Relaxed structures: C2/c ZrMo2O8(001) on I-42d CuInSe2(110)

1 cell of ZrMo2O8(001) on 1 of CuInSe2(110), with [1-10] along [1-11]; the film is strained by +4.2% and +1.2% in the plane and −1.7% along its normal. The learned potential PET-MAD placed the film on the substrate, for up to three pairs of terminations. DFT then relaxed up to 6 Å on each side of the interface, with the rest of the substrate held and the rest of the film rigid, and the same atoms of each slab alone.

The interface (11 Cu, 11 In, 12 Mo, 48 O, 22 Se and 6 Zr atoms), relaxed in r2SCAN+rVV10:
110
Lattice="7.1032 0 0 -2.3901 6.689 0 0 0 53.76" pbc="T T F"
Se 2.552 0.927 6.799
Se 4.715 4.078 6.966
Cu 2.667 3.074 7.687
In -1.908 6.515 7.67
Cu 3.309 0.126 8.908
Se 1.193 4.343 9.011
In 5.916 3.265 9.113
Se 5.732 0.689 9.243
Se 2.285 0.762 11.012
In 2.359 3.377 11.135
Cu 4.705 6.684 11.118
Se 4.801 4.273 11.269
Se 5.988 0.937 13.06
In 3.552 0 13.183
Cu -1.195 3.345 13.183
Se 1.099 4.08 13.307
Se 4.65 4.08 15.105
In 0 0 15.229
Cu 2.357 3.345 15.229
Se 2.436 0.937 15.352
Se 1.241 4.282 17.151
Cu 3.552 0 17.274
In -1.195 3.345 17.274
Se 5.845 0.735 17.398
Se 2.294 0.735 19.197
Cu 0 0 19.32
In 2.357 3.345 19.32
Se 4.793 4.282 19.444
Se 5.988 0.937 21.242
In 3.552 0 21.366
Cu -1.195 3.345 21.366
Se 1.099 4.08 21.489
Se 4.662 4.089 23.293
In 7.084 0.007 23.413
Cu 2.385 3.323 23.382
Se 2.427 0.92 23.544
Se 1.235 4.255 25.289
Se 5.769 0.796 25.524
In 5.883 3.412 25.521
Cu 1.142 6.632 25.462
Cu -2.162 6.525 26.939
In 2.564 3.119 27.188
Se 2.367 0.59 27.465
Se 4.796 4.323 27.68
O 5.061 1.515 28.833
O 1.546 3.014 29.151
O 2.833 5.342 29.935
O 0.135 5.581 29.939
O 0.187 0.508 30.24
Zr 2.098 1.015 30.261
Mo 1.446 4.46 30.343
Mo 5.667 1.359 30.413
O -0.962 2.929 30.886
O 4.027 0.879 31.281
O 2.024 2.81 31.471
O 1.382 4.937 32.234
O 1.809 0.25 32.303
O 4.918 4.662 32.782
O 6.026 0.381 32.92
Zr 3.878 0.089 33.331
Mo 2.127 3.343 33.345
Mo -1.93 6.213 33.36
O 3.476 2.208 33.586
O 0.816 2.513 33.985
O 2.382 4.902 34.382
O -0.193 6.12 34.486
O 4.706 6.025 35.268
O 4.527 0.547 35.37
O -0.961 2.801 35.873
O 3.472 3.285 36.162
Zr 2.974 5.386 36.429
Mo -0.665 5.917 36.393
Mo 4.744 2.08 36.454
O 0.835 4.992 36.644
O 2.135 0.751 36.992
O 5.074 5.227 37.496
O 5.379 0.485 37.607
O 4.829 2.641 38.343
O 2.733 4.587 38.457
O 0.957 2.376 38.967
O -0.131 4.826 39.307
Mo 5.463 1.047 39.496
Zr 4.833 4.425 39.526
Mo 1.367 3.901 39.562
O 4.342 6.529 39.791
O 4.062 0.332 40.078
O 5.675 2.582 40.584
O 3.101 3.8 40.687
O 0.896 3.705 41.469
O -1.673 4.915 41.572
O 2.314 0.542 42.051
O 6.757 0.941 42.339
Zr -0.792 3.085 42.596
Mo 2.637 3.602 42.607
Mo -1.442 6.456 42.642
O 4.161 2.744 42.913
O 2.912 5.151 43.194
O 1.366 2.84 43.744
O -0.714 4.849 43.804
O 0.955 0.275 44.522
O 6.111 2.267 44.542
O 4.562 0.054 45.405
Zr 1 1.997 45.711
Mo 4.849 1.672 45.774
Mo -0.743 5.303 45.767
O 3.123 2.307 45.981
O 0.545 4.084 46.16
O 4.961 4.472 46.227
O 1.687 0.109 46.775
O 6.184 1.675 46.97

The strained slab of C2/c ZrMo2O8(001) alone (12 Mo, 48 O and 6 Zr atoms), relaxed in r2SCAN+rVV10:
66
Lattice="7.1032 0 0 -2.3901 6.689 0 0 0 32" pbc="T T F"
O 4.078 1.452 7.01
O 1.435 3.043 7.216
O 2.88 5.356 7.818
O 0.2 5.754 7.857
O 0.015 0.828 8.027
Mo 5.381 1.448 8.224
Zr 2.098 1.138 8.27
Mo 1.475 4.519 8.255
O 5.696 3.064 8.581
O 4.107 0.892 9.455
O 2.165 2.884 9.454
O 1.718 0.305 10.235
O 1.394 4.979 10.197
O 4.905 4.66 10.808
O 6.033 0.37 11.062
Mo 2.123 3.383 11.334
Zr 3.893 0.073 11.388
Mo -1.924 6.218 11.374
O 3.398 2.187 11.662
O 0.741 2.612 11.889
O 2.38 4.914 12.409
O -0.194 6.132 12.512
O 4.705 6.037 13.294
O 4.525 0.558 13.397
O -0.963 2.813 13.899
O 3.47 3.296 14.188
Mo -0.666 5.929 14.42
Mo 4.742 2.092 14.481
Zr 2.972 5.398 14.456
O 0.834 5.004 14.67
O 2.134 0.763 15.018
O 5.072 5.239 15.522
O 5.378 0.497 15.633
O 4.827 2.653 16.37
O 2.731 4.598 16.483
O 0.956 2.388 16.993
O -0.132 4.838 17.333
Mo 5.462 1.059 17.523
Mo 1.365 3.913 17.588
Zr 4.831 4.437 17.552
O 4.34 6.541 17.817
O 4.061 0.344 18.104
O 5.673 2.593 18.61
O 3.099 3.811 18.713
O 0.895 3.717 19.496
O -1.674 4.927 19.598
O 2.312 0.554 20.077
O 6.755 0.953 20.365
Zr -0.793 3.097 20.622
Mo 2.635 3.614 20.634
Mo -1.443 6.468 20.669
O 4.159 2.756 20.939
O 2.911 5.163 21.22
O 1.365 2.852 21.77
O -0.716 4.861 21.831
O 0.954 0.287 22.549
O 6.109 2.279 22.569
O 4.561 0.066 23.431
Zr 0.999 2.009 23.738
Mo 4.848 1.683 23.8
Mo -0.745 5.315 23.794
O 3.122 2.319 24.007
O 0.544 4.096 24.186
O 4.96 4.484 24.253
O 1.686 0.121 24.801
O 6.182 1.686 24.997
